Relaxed point defects in YAl7N8 (Pmc21)

Each is one defect in a periodic cell, named by the atoms that it adds and removes. Nearby atoms may have rearranged, and its site needn't be the most stable one. Unless it was free, the lattice is the bulk crystal's, which may come from another functional.

Be in place of one Al atom (Al55BeN64Y8, charge -1), loosely relaxed in r2SCAN:
128
Lattice="6.429 0 10.0639 -6.429 0 10.0639 6.429 -11.0876 0" pbc="T T T"
Al 4.749 -9.118 2.387
Al 3.214 -6.455 2.41
Al 1.661 -3.793 2.422
Y 0.003 -1.035 2.469
N 6.435 -9.908 2.682
N 4.803 -7.319 3.015
N 3.213 -4.695 3.022
N 1.819 -2.04 3.032
Al 3.214 -10.121 4.923
Al 1.654 -7.3 4.929
Al 4.774 -7.299 4.93
Al -0.002 -4.63 4.939
Al 3.214 -4.639 4.928
Al -1.68 -1.971 4.898
Al 1.714 -1.967 4.907
Y 6.502 -10.054 4.976
N 0.004 -1.188 5.202
N 1.801 -9.063 5.531
N 4.627 -9.063 5.53
N 8.299 -9.037 5.521
N 6.431 -6.472 5.519
N 3.214 -6.406 5.536
N 1.62 -3.785 5.533
N 4.808 -3.784 5.533
N 3.215 -0.97 5.531
Al 1.674 -9.125 7.394
Al 4.754 -9.124 7.393
Al 8.145 -9.125 7.371
Al -0.006 -6.471 7.449
Al 3.214 -6.463 7.438
Al 6.435 -6.471 7.449
Al 1.659 -3.802 7.445
Al 4.769 -3.803 7.445
Al -3.215 -0.975 7.445
Al 3.215 -0.976 7.407
Al -1.66 -3.799 7.452
Y 0.007 -1.05 7.486
N 6.443 -9.916 7.699
N 3.214 -10.177 8.035
N 1.624 -7.33 8.044
N 4.805 -7.329 8.044
N 8.059 -7.327 8.046
N 3.214 -4.701 8.05
N -0.003 -4.629 8.039
N 6.431 -4.628 8.04
N 9.643 -10.185 8.051
N 1.82 -2.051 8.074
N 4.609 -2.052 8.075
N -1.821 -2.042 8.074
Al -4.742 -1.963 9.941
Al -1.688 -1.964 9.941
Al 1.687 -1.971 9.93
Al 4.741 -1.971 9.931
Al 3.212 -10.113 9.966
Al 9.641 -10.116 9.958
Y -0.005 -10.04 9.997
Y 6.433 -10.041 9.999
Al -1.665 -7.291 9.96
Al 1.658 -7.29 9.963
Al 4.769 -7.29 9.963
Al 8.092 -7.292 9.96
Al -3.215 -4.631 9.96
Al -0.002 -4.624 9.97
Al 3.213 -4.633 9.952
Al 6.43 -4.624 9.971
N 0.002 -1.169 10.237
N 6.426 -1.169 10.238
N -0.004 -6.465 10.549
N 6.431 -6.465 10.549
N 1.816 -9.043 10.58
N 4.61 -9.043 10.579
N 8.25 -9.043 10.588
N 11.035 -9.043 10.588
N 3.214 -6.393 10.562
N 9.643 -6.392 10.569
N -1.627 -3.766 10.568
N 1.625 -3.769 10.566
N 4.802 -3.769 10.566
N 8.055 -3.765 10.568
N -3.214 -0.902 10.574
N 3.214 -0.912 10.565
Al 1.706 -9.118 12.46
Al 4.722 -9.117 12.459
Al 8.107 -9.118 12.451
Al 0 -6.462 12.483
Al 3.214 -6.451 12.468
Al 6.427 -6.462 12.483
Al -1.663 -3.793 12.487
Al 1.658 -3.798 12.481
Al 4.77 -3.798 12.481
Y -0.006 -1.034 12.531
Al 3.214 -0.975 12.481
Al -3.215 -0.925 12.533
N 6.421 -9.908 12.746
N 9.642 -10.179 13.068
N 3.214 -10.141 13.108
N 1.625 -7.307 13.071
N 4.802 -7.307 13.072
N 8.054 -7.319 13.078
N 3.214 -4.689 13.082
N 0 -4.621 13.068
N 6.428 -4.621 13.069
N -1.82 -2.041 13.096
N 1.818 -2.043 13.099
N 4.609 -2.044 13.099
Be 3.213 -9.901 14.928
Y 6.356 -10.053 15.039
Al 1.674 -7.295 14.991
Al 4.754 -7.294 14.991
Al 0 -4.631 15.002
Al 3.214 -4.625 14.986
Al -1.714 -1.967 14.97
Al 1.681 -1.973 14.962
N -0.003 -1.189 15.264
N 4.556 -9.037 15.585
N 6.427 -6.472 15.583
N 3.214 -6.375 15.599
N 1.625 -3.767 15.6
N 4.802 -3.765 15.601
N 3.214 -0.918 15.589
Al 4.712 -9.125 17.434
Al 3.214 -6.456 17.499
Al 1.659 -3.799 17.516
Y -0.009 -1.051 17.55
N 6.413 -9.918 17.762
N 4.798 -7.327 18.11
N 3.214 -4.693 18.12
N 1.819 -2.042 18.137

Be in place of one Al atom (Al55BeN64Y8, charge +1), loosely relaxed in r2SCAN:
128
Lattice="6.429 0 10.0639 -6.429 0 10.0639 6.429 -11.0876 0" pbc="T T T"
Al 4.763 -9.127 2.423
Al 3.215 -6.458 2.418
Al 1.652 -3.808 2.417
Y 0 -0.998 2.477
N 6.46 -9.881 2.764
N 4.807 -7.319 3.014
N 3.215 -4.697 3.021
N 1.808 -2.051 3.019
Al 3.213 -10.158 4.897
Al 1.649 -7.328 4.915
Al 4.778 -7.328 4.914
Al 3.215 -4.653 4.92
Al -0.008 -4.637 4.935
Al 1.694 -1.97 4.88
Al -1.668 -1.934 4.889
Y 6.679 -9.951 5.033
N 0.022 -1.075 5.171
N 4.675 -9.119 5.478
N 6.474 -6.539 5.525
N 3.214 -6.436 5.531
N 1.616 -3.781 5.527
N 4.814 -3.781 5.527
N 3.216 -0.915 5.502
Al 1.665 -9.129 7.348
Al 4.763 -9.13 7.348
Al 3.215 -6.478 7.436
Al 1.657 -3.817 7.445
Al 4.773 -3.818 7.445
Al -3.213 -0.986 7.433
Al 3.216 -0.988 7.428
Al 8.232 -9.114 7.507
Al -0.016 -6.489 7.467
Al 6.445 -6.489 7.467
Al -1.653 -3.792 7.454
Y 0.008 -1.045 7.472
N 6.521 -9.871 7.601
N 3.214 -10.176 8.008
N 1.618 -7.352 8.033
N 4.811 -7.353 8.034
N 3.215 -4.716 8.043
N -0.004 -4.646 8.03
N 6.433 -4.646 8.031
N 9.643 -10.222 8.139
N 8.082 -7.323 8.075
N 1.815 -2.057 8.055
N 4.615 -2.058 8.056
N -1.808 -2.033 8.063
Al 3.213 -10.13 9.945
Al 3.215 -4.634 9.949
Al -4.751 -1.968 9.931
Al -1.677 -1.969 9.931
Al 1.683 -1.975 9.927
Al 4.746 -1.975 9.928
Al 9.641 -10.152 10.049
Y -0.004 -10.028 9.958
Y 6.432 -10.028 9.958
Al -1.664 -7.292 10.002
Al 1.663 -7.304 9.956
Al 4.766 -7.303 9.956
Al 8.092 -7.292 10.001
Al -3.215 -4.623 9.972
Al 0.002 -4.636 9.967
Al 6.427 -4.636 9.967
N 0.006 -1.142 10.222
N 6.424 -1.142 10.223
N -3.214 -0.917 10.545
N 1.819 -9.063 10.579
N 4.608 -9.063 10.579
N 8.235 -9.06 10.613
N 11.05 -9.061 10.612
N 0.008 -6.481 10.554
N 6.42 -6.481 10.554
N 3.214 -6.403 10.557
N 9.643 -6.391 10.581
N -1.616 -3.769 10.564
N 1.623 -3.773 10.557
N 4.806 -3.772 10.558
N 8.045 -3.768 10.564
N 3.215 -0.942 10.572
Al 1.717 -9.139 12.442
Al 4.711 -9.138 12.441
Al 8.094 -9.127 12.489
Al 0.006 -6.477 12.486
Al 6.423 -6.476 12.487
Al 3.215 -6.446 12.455
Al -1.651 -3.808 12.48
Al 1.652 -3.797 12.474
Al 4.778 -3.798 12.474
Al -3.214 -0.988 12.469
Y 0 -0.998 12.54
Al 3.215 -0.995 12.482
N 6.396 -9.881 12.828
N 9.643 -10.196 13.05
N 3.214 -10.22 13.102
N 1.648 -7.338 13.095
N 4.781 -7.337 13.096
N 8.051 -7.318 13.078
N 3.214 -4.688 13.082
N 0.008 -4.645 13.074
N 6.422 -4.644 13.074
N -1.807 -2.052 13.083
N 1.805 -2.045 13.097
N 4.624 -2.046 13.097
Be 3.213 -10.378 14.832
Al -1.692 -1.971 14.944
Al 1.749 -7.203 14.977
Al 4.68 -7.201 14.978
Al 0.008 -4.638 14.999
Al 3.215 -4.548 14.983
Al 1.67 -1.933 14.953
Y 6.177 -9.951 15.097
N -0.019 -1.075 15.235
N 8.182 -9.119 15.542
N 6.384 -6.538 15.59
N 3.214 -6.288 15.635
N 1.604 -3.733 15.6
N 4.826 -3.733 15.6
N 3.216 -0.927 15.584
N 2.428 -9.001 15.684
N 4 -9.002 15.684
Al 3.214 -6.411 17.543
Al 1.653 -3.791 17.518
Y -0.008 -1.045 17.537
Al 4.626 -9.114 17.571
N 6.336 -9.871 17.665
N 4.776 -7.322 18.139
N 3.214 -4.664 18.133
N 1.809 -2.033 18.128

Be in place of one Al atom (Al55BeN64Y8, atomic moments summing to 0.8 μB), loosely relaxed in r2SCAN:
128
Lattice="6.429 0 10.0639 -6.429 0 10.0639 6.429 -11.0876 0" pbc="T T T"
Al 4.751 -9.12 2.399
Al 3.211 -6.454 2.412
Al 1.655 -3.795 2.419
Y -0.004 -1.021 2.466
N 6.441 -9.896 2.72
N 4.801 -7.318 3.014
N 3.211 -4.693 3.021
N 1.81 -2.039 3.025
Al 3.21 -10.138 4.911
Al 1.651 -7.306 4.922
Al 4.77 -7.305 4.922
Al -0.005 -4.628 4.936
Al 3.211 -4.637 4.923
Al -1.68 -1.958 4.891
Al 1.702 -1.952 4.891
Y 6.554 -10.017 5.003
N 0.001 -1.136 5.186
N 1.783 -9.082 5.507
N 4.639 -9.082 5.508
N 6.441 -6.494 5.521
N 3.21 -6.411 5.532
N 1.618 -3.767 5.528
N 4.805 -3.768 5.528
N 3.213 -0.895 5.506
N 8.457 -9.029 5.562
Al 1.671 -9.123 7.375
Al 4.75 -9.123 7.376
Al 8.172 -9.116 7.439
Al 3.211 -6.464 7.437
Al 1.657 -3.802 7.443
Al 4.765 -3.803 7.443
Al -3.217 -0.978 7.438
Al 3.212 -0.967 7.412
Al -0.011 -6.473 7.457
Al 6.434 -6.472 7.457
Al -1.662 -3.796 7.451
Y -0.001 -1.045 7.481
N 6.465 -9.895 7.662
N 3.209 -10.175 8.022
N 1.619 -7.336 8.039
N 4.803 -7.335 8.039
N 3.211 -4.703 8.046
N -0.004 -4.629 8.033
N 6.427 -4.628 8.033
N 9.638 -10.193 8.088
N 8.062 -7.32 8.061
N -1.82 -2.039 8.067
N 1.816 -2.044 8.059
N 4.607 -2.045 8.059
Al 3.211 -4.63 9.95
Al -4.746 -1.964 9.934
Al -1.688 -1.964 9.934
Al 1.683 -1.969 9.924
Al 4.74 -1.969 9.923
Al 3.209 -10.117 9.954
Al 9.637 -10.126 9.997
Y -0.005 -10.031 9.983
Y 6.428 -10.03 9.985
Al -1.668 -7.288 9.979
Al 1.658 -7.293 9.96
Al 4.764 -7.292 9.96
Al 8.089 -7.288 9.979
Al -3.218 -4.625 9.963
Al -0.004 -4.627 9.967
Al 6.426 -4.627 9.967
N 0 -1.155 10.225
N 6.424 -1.155 10.224
N 1.814 -9.05 10.58
N 4.605 -9.049 10.579
N 8.238 -9.048 10.597
N 11.04 -9.049 10.596
N -0.001 -6.469 10.55
N 6.423 -6.469 10.551
N 3.211 -6.393 10.559
N 9.64 -6.388 10.574
N -1.626 -3.763 10.565
N 1.621 -3.767 10.559
N 4.801 -3.766 10.559
N 8.047 -3.763 10.565
N -3.217 -0.904 10.56
N 3.212 -0.921 10.563
Al 1.709 -9.125 12.452
Al 4.713 -9.126 12.451
Al 8.1 -9.12 12.464
Al 0 -6.465 12.483
Al 6.423 -6.465 12.484
Al 3.212 -6.449 12.462
Al -1.662 -3.797 12.483
Al 1.653 -3.797 12.476
Al 4.77 -3.797 12.475
Y -0.004 -1.021 12.532
Al 3.212 -0.981 12.477
Al -3.217 -0.949 12.502
N 6.41 -9.897 12.784
N 3.21 -10.177 13.108
N 9.64 -10.185 13.06
N 1.63 -7.319 13.082
N 4.792 -7.32 13.081
N 8.05 -7.317 13.077
N 3.211 -4.688 13.08
N -0.001 -4.628 13.069
N 6.423 -4.628 13.069
N -1.817 -2.041 13.088
N 1.812 -2.043 13.095
N 4.611 -2.044 13.095
Be 3.211 -10.162 14.893
Al 1.697 -7.256 14.985
Al 4.724 -7.256 14.983
Al -0.001 -4.629 14.999
Al 3.211 -4.597 14.983
Al -1.707 -1.953 14.954
Al 1.675 -1.957 14.955
Y 6.298 -10.016 15.068
N -0.006 -1.135 15.249
N 4.391 -9.03 15.624
N 6.409 -6.493 15.585
N 3.212 -6.345 15.614
N 1.614 -3.752 15.598
N 4.808 -3.753 15.598
N 3.212 -0.922 15.584
Al 4.676 -9.117 17.502
Al 3.211 -6.438 17.518
Al 1.655 -3.794 17.515
Y -0.006 -1.045 17.545
N 6.384 -9.895 17.724
N 4.789 -7.322 18.124
N 3.211 -4.682 18.124
N 1.814 -2.037 18.131
